Relaxed surfaces of TlI3 (P-3c1)

Miller indices refer to the conventional cell with roughly a = 9.4 Å, c = 11.6 Å. A slab's termination, or an adsorbate's site, needn't be the most stable one. Unless it was free, the lattice is the bulk crystal's, which may come from another functional.

A (10-10) slab (36 I and 12 Tl atoms), relaxed in r2SCAN+rVV10 with the first 20 atoms held:
48
Lattice="9.571 0 0 0 11.5175 0 0 0 29.3608" pbc="T T F"
I 8.082 4.625 11.499
I 1.489 10.384 11.499
I 6.044 2.879 12.715
I 3.527 8.638 12.715
I 2.303 4.625 12.909
I 7.268 10.384 12.909
Tl 0 1.648 13.299
Tl 0 7.407 13.299
I 3.972 1.134 13.872
I 5.599 6.892 13.872
I 8.757 4.625 15.489
I 0.814 10.384 15.489
Tl 4.786 4.111 16.062
Tl 4.786 9.87 16.062
I 7.089 1.134 16.452
I 2.482 6.892 16.452
I 1.258 2.879 16.646
I 8.313 8.638 16.646
I 3.296 1.134 17.862
I 6.275 6.892 17.862
I 4.147 4.661 7.007
I 5.424 10.419 7.007
I 2.269 1.206 8.136
I 7.302 6.965 8.136
I 6.015 2.882 8.177
I 3.556 8.641 8.177
Tl 9.397 4.108 8.368
Tl 0.175 9.867 8.368
I 8.058 1.085 9.569
I 1.513 6.843 9.569
Tl 4.733 5.717 10.371
Tl 4.838 11.476 10.371
I 2.284 2.876 10.53
I 7.287 8.635 10.53
I 7.07 2.883 18.831
I 2.501 8.641 18.831
Tl 9.519 0.042 18.99
Tl 0.052 5.801 18.99
I 3.273 4.674 19.792
I 6.298 10.433 19.792
Tl 4.611 1.651 20.993
Tl 4.96 7.409 20.993
I 1.229 2.877 21.184
I 7.054 4.553 21.225
I 8.342 8.636 21.184
I 2.517 10.311 21.225
I 8.933 1.098 22.353
I 0.638 6.857 22.353

A (11-20) slab (54 I and 18 Tl atoms), relaxed in r2SCAN+rVV10 with the first 38 atoms held:
72
Lattice="11.5175 0 0 0 16.5775 0 0 0 30.5631" pbc="T T F"
I 2.879 6.11 11.754
I 2.879 10.468 11.754
I 10.384 0.963 11.986
I 6.892 15.614 11.986
I 2.879 0 12.765
I 4.625 2.373 12.799
I 1.134 14.205 12.799
I 6.892 5.916 12.978
I 8.638 8.289 13.012
I 10.384 10.662 12.978
I 1.134 7.326 13.792
I 4.625 9.252 13.792
I 8.638 2.179 14.023
I 8.638 14.398 14.023
I 1.134 3.336 14.468
I 4.625 13.241 14.468
Tl 0 0 15.282
Tl 5.759 0 15.282
Tl 4.111 5.526 15.282
Tl 9.87 5.526 15.282
Tl 1.648 11.052 15.282
Tl 7.407 11.052 15.282
I 6.892 3.336 16.095
I 10.384 13.241 16.095
I 2.879 2.179 16.54
I 2.879 14.398 16.54
I 6.892 7.326 16.771
I 10.384 9.252 16.771
I 1.134 5.916 17.585
I 2.879 8.289 17.551
I 4.625 10.662 17.585
I 8.638 0 17.798
I 10.384 2.373 17.764
I 6.892 14.205 17.764
I 4.625 0.963 18.578
I 1.134 15.614 18.578
I 8.638 6.11 18.809
I 8.638 10.468 18.809
I 6.862 7.138 7.107
I 10.414 9.44 7.107
I 8.638 0 8.146
I 10.458 2.309 8.146
I 6.818 14.269 8.146
I 8.612 6.157 9.067
I 8.664 10.42 9.067
I 4.423 4.967 9.573
I 1.335 11.61 9.573
Tl 7.947 2.894 10.429
Tl 9.33 13.683 10.429
Tl 5.869 8.083 10.503
Tl 11.407 8.495 10.503
Tl 1.462 2.921 10.843
Tl 4.297 13.656 10.843
I 10.447 5.053 11.311
I 6.829 11.524 11.311
I 4.689 5.053 19.252
I 1.07 11.524 19.252
Tl 7.221 2.921 19.72
Tl 10.056 13.656 19.72
Tl 2.188 2.894 20.134
Tl 0.11 8.083 20.06
Tl 5.648 8.495 20.06
Tl 3.571 13.683 20.134
I 10.182 4.967 20.99
I 7.094 11.61 20.99
I 2.853 6.157 21.496
I 2.905 10.42 21.496
I 2.879 0 22.417
I 4.7 2.309 22.418
I 1.059 14.269 22.418
I 1.103 7.138 23.457
I 4.655 9.44 23.457

A (01-11) slab (36 I and 12 Tl atoms), relaxed in r2SCAN+rVV10 with the first 19 atoms held:
48
Lattice="9.571 0 0 -4.7855 14.19 0 0 0 29.1636" pbc="T T F"
I 2.482 0.466 11.872
I 6.044 5.906 12.561
Tl 4.786 9.516 12.648
I 3.527 13.126 12.734
I 2.303 4.376 13.423
Tl 0 12.467 13.928
I 5.599 1.973 13.966
I -1.489 9.158 14.092
I 2.269 7.179 14.33
I -1.489 5.199 14.568
Tl 0 1.89 14.732
I -3.972 12.385 14.693
I 2.303 9.982 15.236
I 3.527 1.232 15.925
Tl 4.786 4.842 16.012
I 6.044 8.452 16.098
I 2.482 13.892 16.787
I -0.814 11.489 17.33
I 1.489 4.484 17.456
I 5.009 11.566 6.982
I 3.743 3.624 7.433
Tl 5.036 8.24 7.738
I 1.414 3.477 9.091
I 3.181 10.644 9.109
Tl 9.506 0.081 9.578
I -2.275 9.119 9.9
I 4.024 6.567 10.523
I 1.486 13.872 10.702
Tl 4.762 2.928 10.818
I -2.292 11.913 10.815
I -0.982 3.134 10.919
I 1.461 9.778 11.296
Tl 0.022 6.483 11.751
Tl -0.051 8.034 17.386
I 7.255 2.481 17.772
I 1.512 0.508 17.894
I 3.963 7.73 18.005
Tl 5.381 11.227 18.408
I 7.28 5.289 18.677
I 1.402 10.831 19.328
Tl 4.606 0.231 19.443
I 3.361 3.723 19.61
I -2.049 8.707 20.195
Tl 5.091 6.516 20.936
I 3.44 10.287 21.222
I -2.236 11.569 21.269
I 5.281 3.033 21.685
I 2.38 0.09 22.065

A (11-21) slab (54 I and 18 Tl atoms), relaxed in r2SCAN+rVV10 with the first 33 atoms held:
72
Lattice="14.9752 0 0 5.7996 13.8066 0 0 0 28.9223" pbc="T T F"
Tl 16.449 7.614 11.619
I 8.837 8.722 11.734
I 12.687 7.275 11.852
I 5.085 7.385 11.935
Tl 5.8 3.854 12.252
I 6.514 0.324 12.568
I 13.887 0.434 12.651
I 8.562 12.794 12.769
Tl 10.126 0.094 12.884
I 14.306 10.664 13.192
I 11.463 3.613 13.275
I 2.781 1.848 13.47
Tl 5.903 10.558 13.829
I 2.821 4.724 14.109
I 14.051 6.722 14.404
I 11.639 10.352 14.404
I 8.818 3.244 14.518
Tl 10.229 6.798 14.461
I 6.406 6.874 14.518
I 17.636 8.872 14.814
Tl 14.555 3.038 15.093
I 17.676 11.747 15.452
I 8.994 9.983 15.648
I 6.151 2.932 15.73
Tl 10.332 13.501 16.038
I 11.895 0.802 16.153
I 6.57 13.162 16.272
I 13.943 13.272 16.354
Tl 14.658 9.741 16.671
I 15.372 6.211 16.987
I 7.77 6.321 17.07
I 11.621 4.874 17.188
Tl 4.009 5.981 17.303
I 3.952 1.053 7.333
I 11.584 1.704 7.391
Tl 7.29 2.037 7.652
Tl 17.446 12.001 8.215
I 14.763 7.082 8.285
I 5.481 4.835 8.625
I 14.484 9.869 8.734
I 8.034 11.529 8.667
I 14.483 12.884 9.309
I 2.862 4.435 9.772
Tl 12.046 4.614 9.918
I 5.133 0.756 9.968
I 12.663 1.034 10.033
I 5.561 11.07 9.984
Tl 1.437 0.814 10.2
I 8.846 2.997 10.368
I 8.802 5.951 10.973
Tl 11.583 11.043 11.024
I 15.187 4.082 11.095
I 17.765 10.844 11.276
I 2.675 2.759 17.595
I 5.343 9.562 17.711
I 11.656 7.645 17.909
Tl 8.733 2.404 18.115
I 11.65 10.607 18.481
Tl 19.138 12.893 18.823
I 14.942 2.51 18.852
I 7.916 12.583 18.902
I 15.342 12.79 19.012
Tl 8.317 9.017 19.127
I 17.63 9.149 19.058
I 5.904 0.867 19.46
I 12.382 2.11 20.138
I 5.956 3.836 20.117
I 15.035 8.761 20.169
I 5.853 6.637 20.631
Tl 12.704 12.023 21.216
I 9.042 11.892 21.459
I 16.481 12.478 21.591

A (0001) slab (36 I and 12 Tl atoms), relaxed in r2SCAN+rVV10 with the first 18 atoms held:
48
Lattice="9.571 0 0 0 16.5775 0 0 0 25.9175" pbc="T T F"
Tl 4.786 2.763 11.311
Tl 0 11.052 11.311
I 8.757 3.336 11.825
I 2.303 5.916 11.825
I 8.082 7.326 11.825
I 3.972 11.625 11.825
I 7.089 14.205 11.825
I 3.296 15.614 11.825
Tl 0 0 12.959
Tl 4.786 8.289 12.959
I 6.275 0.963 14.092
I 2.482 2.373 14.092
I 5.599 4.953 14.092
I 1.489 9.252 14.092
I 7.268 10.662 14.092
I 0.814 13.241 14.092
Tl 0 5.526 14.607
Tl 4.786 13.815 14.607
Tl 9.545 0.001 7.561
I 3.166 1.054 8.151
I 7.006 2.246 8.183
I 4.061 5.011 8.196
I 8.026 9.301 8.221
I 2.352 10.568 8.208
I 8.883 13.267 8.183
Tl 0.016 5.74 9.394
Tl 4.797 13.604 9.385
I 7.037 -0.001 10.014
I 1.232 2.189 10.013
I 5.962 6.107 9.968
I 2.349 8.364 9.991
I 6.105 10.374 9.988
I 1.262 14.407 10.027
I 8.395 2.182 15.949
I 3.554 6.099 15.904
I 7.32 8.29 15.903
I 3.524 10.459 15.891
I 8.252 14.492 15.929
I 2.436 16.502 15.926
Tl 4.77 2.549 16.523
Tl 9.56 11.262 16.532
I 0.724 3.277 17.721
I 7.35 6.043 17.734
I 5.473 11.599 17.735
I 2.433 14.298 17.71
I 6.331 15.565 17.696
I 1.62 7.235 17.767
Tl 4.811 8.288 18.357

A (11-22) slab (54 I and 18 Tl atoms), relaxed in r2SCAN+rVV10 with the first 24 atoms held:
72
Lattice="14.9752 0 0 0 16.5775 0 0 0 25.382" pbc="T T F"
I 13.207 7.326 10.881
I 9.877 4.953 11.34
I 5.199 14.205 11.507
Tl 1.474 5.526 11.638
Tl 8.961 13.815 11.638
I 12.573 14.205 11.644
I 7.21 6.11 11.818
I 7.21 10.468 11.818
I 4.565 7.326 12.27
I 6.564 0 12.596
I 1.349 13.241 12.592
Tl 2.741 0 12.691
Tl 10.229 8.289 12.691
I 13.894 0 12.786
I 4.133 3.336 12.79
I 0.917 9.252 13.112
I 13.247 6.11 13.564
I 13.247 10.468 13.564
I 7.885 2.373 13.738
Tl 11.496 2.763 13.744
Tl 4.009 11.052 13.744
I 0.283 2.373 13.875
I 10.58 11.625 14.042
I 7.25 9.252 14.501
I 1.361 15.028 6.998
I 12.672 13.309 7.437
I 0.272 6.278 7.513
I 8.264 5.885 7.641
I 10.018 14.389 7.909
Tl 4.676 13.735 8.289
I 7.372 15.71 8.362
I 9.87 2.31 8.523
Tl 11.958 5.518 8.451
I 9.655 8.248 8.78
I 1.708 8.425 8.754
Tl 13.546 16.183 8.866
I 4.062 4.953 9.047
Tl 5.543 7.815 9.011
I 7.241 11.594 9.149
I 3.974 0.782 9.251
I 1.373 1.975 9.697
I 1.323 14.225 9.771
I 11.018 10.558 9.966
I 3.304 10.669 9.989
Tl 6.408 3.057 10.1
I 13.693 3.254 10.254
Tl 14.627 11.007 10.272
I 10.515 0.731 10.629
I 9.943 15.847 14.753
Tl 5.831 5.57 15.11
I 6.765 13.324 15.127
Tl 14.049 13.52 15.282
I 2.178 5.908 15.393
I 9.44 6.02 15.416
I 4.159 2.353 15.611
I 4.109 14.603 15.685
I 1.509 15.796 16.131
I 13.217 4.983 16.233
I 1.42 11.624 16.334
Tl 14.914 8.762 16.371
Tl 6.911 0.394 16.516
I 3.774 8.153 16.628
I 10.802 8.33 16.602
Tl 8.5 11.06 16.931
I 10.587 14.268 16.859
I 13.085 0.868 17.02
Tl 0.806 2.842 17.093
I 10.44 2.189 17.473
I 12.194 10.693 17.741
I 7.785 3.268 17.945
I 5.21 10.3 17.869
I 4.121 1.549 18.384

A (10-11) slab (36 I and 12 Tl atoms), relaxed in r2SCAN+rVV10 with the first 31 atoms held:
48
Lattice="9.571 0 0 4.7855 14.19 0 0 0 30.3829" pbc="T T F"
I 1.489 1.315 11.708
I 3.527 3.442 11.741
I 5.599 5.535 11.821
I 8.757 8.32 11.834
Tl 9.571 14.023 11.828
I 10.829 10.413 11.914
I 12.867 12.54 11.947
Tl 9.571 4.783 11.986
I 7.089 11.716 13.091
I 7.302 2.17 13.51
I 2.303 6.813 13.928
Tl 4.786 13.746 15.033
I 8.082 5.989 15.072
I 6.044 8.117 15.105
Tl 4.786 4.507 15.191
I 3.972 10.209 15.185
I 10.385 12.994 15.198
I 3.527 0.897 15.278
I 1.489 3.024 15.311
Tl 9.571 9.457 15.35
I 7.268 2.2 16.455
I 11.84 6.844 16.873
I 7.268 11.487 17.292
Tl 9.571 4.23 18.397
I 11.061 10.664 18.436
I 0.814 0.693 18.549
I 13.098 12.791 18.469
I 3.972 3.478 18.561
I 6.044 5.571 18.642
Tl 4.786 9.181 18.555
I 8.082 7.698 18.675
I 7.106 12.201 7.247
I 8.114 5.91 8.424
I 5.965 7.934 8.417
I 10.457 4.149 8.52
Tl 8.845 9.381 8.623
Tl 9.688 0.852 8.817
I 7.054 11.905 10.142
I 7.185 2.141 10.498
Tl 4.912 9.076 12.013
Tl 8.99 14.114 18.883
I 2.358 6.845 19.788
I 7.213 11.196 20.344
I 8.684 4.816 21.714
Tl 9.371 8.058 21.676
I 1.484 2.952 21.888
I 3.576 1.003 22.013
I 7.192 10.655 23.11

A (10-12) slab (54 I and 18 Tl atoms), relaxed in r2SCAN+rVV10 with the first 30 atoms held:
72
Lattice="9.571 0 0 0 20.1858 0 0 0 28.6294" pbc="T T F"
I 2.303 2.36 11.929
I 2.482 12.453 11.929
I 3.296 8.42 11.971
I 1.489 18.512 11.971
Tl 0 9.857 12.352
Tl 4.786 19.95 12.352
I 8.082 1.202 12.734
I 6.275 11.295 12.734
I 7.089 7.262 12.775
I 7.268 17.355 12.775
I 6.044 3.197 13.474
I 8.313 13.29 13.474
Tl 0 4.379 14.152
I 3.972 5.143 14.247
Tl 4.786 14.472 14.152
I 0.814 15.236 14.247
I 2.269 1.407 14.717
I 2.516 11.5 14.717
I 0.814 7.765 15.187
I 3.972 17.857 15.187
Tl 4.786 8.529 15.282
Tl 0 18.622 15.282
I 8.313 9.711 15.96
I 6.044 19.804 15.96
I 8.082 1.612 16.7
I 7.268 5.646 16.659
I 6.275 11.705 16.7
I 7.089 15.739 16.659
Tl 4.786 3.05 17.082
Tl 0 13.143 17.082
I 6.83 8.466 7.042
I 7.526 18.559 7.042
I 3.002 8.334 7.849
I 1.783 18.426 7.849
Tl 0.382 6.213 7.928
Tl 4.404 16.306 7.928
I 2.37 3.575 8.65
I 0.8 10.047 8.683
I 2.416 13.668 8.65
I 3.985 20.14 8.683
I 6.103 1.941 9.352
I 8.254 12.034 9.352
Tl 0 0.926 9.52
Tl 4.785 11.018 9.52
I 6.895 7.977 9.845
I 7.462 18.07 9.845
I 8.649 4.462 10.592
Tl 4.726 5.003 10.583
I 5.707 14.555 10.592
Tl 0.059 15.095 10.583
I 1.179 6.441 11.281
I 3.606 16.534 11.281
I 1.641 4.457 17.525
I 3.145 14.55 17.525
I 2.474 0.412 17.763
I 2.311 10.505 17.763
Tl 0.261 7.557 18.436
Tl 4.524 17.65 18.436
I 3.649 6.478 18.45
I 1.137 16.571 18.45
I 5.636 8.371 19.335
I 8.721 18.463 19.335
I 7.73 4.83 19.447
I 6.626 14.923 19.447
Tl 0.054 1.557 19.646
Tl 4.731 11.65 19.646
I 4.503 3.077 20.818
I 0.283 13.17 20.818
I 1.892 3.678 21.64
I 2.894 13.771 21.64
I 8.418 4.143 22.225
I 5.938 14.236 22.225

A (01-12) slab (54 I and 18 Tl atoms), relaxed in r2SCAN+rVV10 with the first 38 atoms held:
72
Lattice="9.571 0 0 0 20.1858 0 0 0 30.5329" pbc="T T F"
I 8.313 0.147 11.78
I 6.044 10.24 11.78
I 5.599 3.421 11.929
I 8.757 13.513 11.929
Tl 0 3.598 12.679
Tl 4.786 13.691 12.679
Tl 4.786 6.807 12.902
Tl 0 16.9 12.902
Tl 0 10.016 13.125
Tl 4.786 20.109 13.125
I 0.814 0.101 13.874
I 3.972 10.194 13.874
I 3.527 3.375 14.023
I 1.258 13.468 14.023
I 1.489 6.951 14.382
I 3.296 17.044 14.382
I 7.268 8.109 15.187
I 7.089 18.202 15.187
I 7.268 2.219 15.346
I 7.302 5.164 15.266
I 7.089 12.312 15.346
I 7.055 15.257 15.266
I 1.489 3.377 16.151
I 3.296 13.47 16.151
I 3.527 6.954 16.51
I 1.258 17.047 16.51
I 3.972 0.135 16.659
I 0.814 10.228 16.659
Tl 0 0.312 17.408
Tl 4.786 10.405 17.408
Tl 4.786 3.521 17.631
Tl 0 13.614 17.631
Tl 0 6.731 17.854
Tl 4.786 16.823 17.854
I 5.599 6.908 18.604
I 8.757 17.001 18.604
I 6.044 0.089 18.752
I 8.313 10.182 18.752
I 4.687 6.567 6.905
I 0.047 16.411 6.857
Tl 9.425 19.506 8.395
Tl 4.516 3.748 8.761
Tl 0.14 13.195 8.812
I 6.45 6.558 9.186
I 7.85 16.522 9.183
I 6.362 0.295 9.592
I 7.988 10.316 9.628
I 2.369 1.168 10.101
I 2.549 11.415 10.202
I 2.381 8.489 10.312
I 2.472 18.381 10.291
I 2.423 15.477 10.448
I 2.33 5.542 10.495
I 8.2 6.625 11.609
I 6.162 16.764 11.584
I 8.2 3.703 18.924
I 6.162 13.75 18.949
I 2.33 4.786 20.038
I 2.423 15.037 20.084
I 2.381 1.84 20.221
I 2.472 12.133 20.242
I 2.549 19.099 20.331
I 2.369 9.161 20.432
I 7.988 0.012 20.905
I 6.362 10.033 20.941
I 6.45 3.77 21.347
I 7.85 13.992 21.35
Tl 0.14 17.319 21.721
Tl 4.516 6.58 21.772
Tl 9.425 11.008 22.138
I 4.687 3.761 23.628
I 0.047 14.103 23.675

A (10-13) slab (54 I and 18 Tl atoms), relaxed in r2SCAN+rVV10 with the first 41 atoms held:
72
Lattice="9.571 0 0 4.7855 27.4041 0 0 0 30.164" pbc="T T F"
I 6.275 8.611 12.222
I 8.757 22.173 12.287
Tl 9.571 1.554 12.425
I 7.055 25.934 12.469
I 3.972 2.29 12.651
I 11.061 15.852 12.716
I 8.313 10.448 13.295
I 7.268 14.573 13.309
Tl 4.786 17.202 13.34
I 11.874 19.832 13.372
I 10.829 23.956 13.385
I 10.385 4.71 14.029
I 8.082 18.553 13.964
I 2.516 8.471 14.211
Tl 4.786 11.496 14.167
Tl 4.786 5.446 14.255
I 10.385 12.232 14.393
I 12.867 25.793 14.458
I 6.044 20.39 15.037
I 7.268 2.369 15.113
I 8.313 6.494 15.127
I 7.089 24.514 15.051
Tl 9.571 27.144 15.082
I 1.489 1.09 15.706
I 3.972 14.652 15.771
Tl 9.571 21.437 15.909
Tl 9.571 15.388 15.997
I 11.84 18.413 15.953
I 3.972 22.173 16.135
I 6.275 8.331 16.2
I 3.527 2.927 16.779
I 2.482 7.052 16.792
Tl 9.571 9.681 16.824
I 7.089 12.311 16.855
I 6.044 16.435 16.869
I 3.296 11.032 17.448
I 10.385 24.593 17.513
I 7.302 0.95 17.695
Tl 4.786 25.329 17.739
I 5.599 4.711 17.877
I 8.082 18.272 17.942
Tl 9.38 1.21 8.167
I 7.087 18.148 8.673
Tl 4.746 9.305 9.433
I 7.125 27.371 9.767
I 8.544 3.845 9.948
I 1.86 4.817 10.024
I 12.83 26.377 10.08
I 5.53 12.35 10.322
Tl 9.589 24.932 10.428
I 4.496 5.841 10.471
I 7.161 16.202 10.851
Tl 9.6 18.607 11.009
I 5.984 0.759 11.375
I 2.347 9.767 11.519
I 3.449 14.026 11.487
Tl 9.569 7.199 11.936
Tl 4.807 19.739 18.303
I 10.92 12.865 18.631
I 12.024 17.134 18.622
I 8.299 26.174 18.739
Tl 4.869 7.901 19.169
I 7.237 10.606 19.283
I 9.828 21.017 19.607
I 8.829 14.568 19.793
I 1.467 0.502 19.896
I 12.477 22.053 20.1
I 5.76 23.012 20.198
I 11.951 26.956 20.309
Tl 9.62 17.592 20.735
I 7.441 8.569 21.343
Tl 4.908 25.83 21.903

A (20-21) slab (54 I and 18 Tl atoms), relaxed in r2SCAN+rVV10 with the first 46 atoms held:
72
Lattice="9.571 0 0 4.7855 24.4809 0 0 0 31.1054" pbc="T T F"
I 11.061 14.842 11.785
I 5.599 2.549 11.931
Tl 4.786 13.449 12.307
I 11.874 20.738 12.408
I 13.543 24.35 12.684
I 8.082 12.057 12.83
Tl 9.571 23.672 13.049
I 6.044 22.315 13.182
I 7.302 16.159 13.282
I 6.044 10.002 13.383
Tl 9.571 8.646 13.515
I 8.082 20.261 13.735
I 3.972 7.968 13.881
I 2.303 11.579 14.156
Tl 4.786 18.868 14.257
I 2.482 1.676 14.358
I 10.385 5.287 14.634
I 11.061 17.475 14.78
Tl 4.786 4.609 14.999
I 8.313 3.253 15.132
I 11.84 21.577 15.232
I 3.527 15.421 15.333
Tl 9.571 14.065 15.465
I 6.275 1.199 15.685
I 5.599 13.387 15.83
I 7.268 16.998 16.106
Tl 4.786 24.287 16.207
I 7.089 7.095 16.308
I 8.757 10.706 16.584
I 8.082 22.894 16.73
Tl 4.786 10.028 16.949
I 10.829 8.672 17.081
I 2.516 2.515 17.182
I 6.044 20.84 17.283
Tl 9.571 19.483 17.415
I 3.296 6.617 17.634
I 3.972 18.805 17.78
I 11.874 22.417 18.056
Tl 9.571 5.224 18.157
I 2.482 12.513 18.258
I 10.385 16.124 18.534
I 6.275 3.832 18.679
I 8.313 14.09 19.031
I 7.055 7.934 19.132
I 8.313 1.777 19.232
Tl 4.786 0.421 19.365
Tl 9.803 7.399 7.92
I 2.114 9.951 8.47
I 4.296 13.359 8.653
I 6.015 11.192 9.209
Tl 9.298 12.808 9.778
I 7.848 8.81 10.026
I 7.281 15.362 10.419
Tl 4.307 7.977 10.548
I 5.479 19.003 10.553
I 1.268 6.415 10.796
I 3.606 16.967 11.036
I 3.526 4.374 11.292
I 2.202 10.733 11.389
Tl 9.759 18.091 11.688
I 6.282 11.999 19.594
I 5.454 24.192 19.79
I 2.544 3.277 20.022
Tl 9.704 10.84 19.958
I 3.231 9.269 20.73
Tl 4.624 6.038 20.792
I 12.052 13.31 21.162
I 10.754 7.073 21.369
I 8.881 5.007 21.781
I 7.082 8.692 21.945
Tl 4.924 11.426 22.593
I 12.099 13.742 23.982
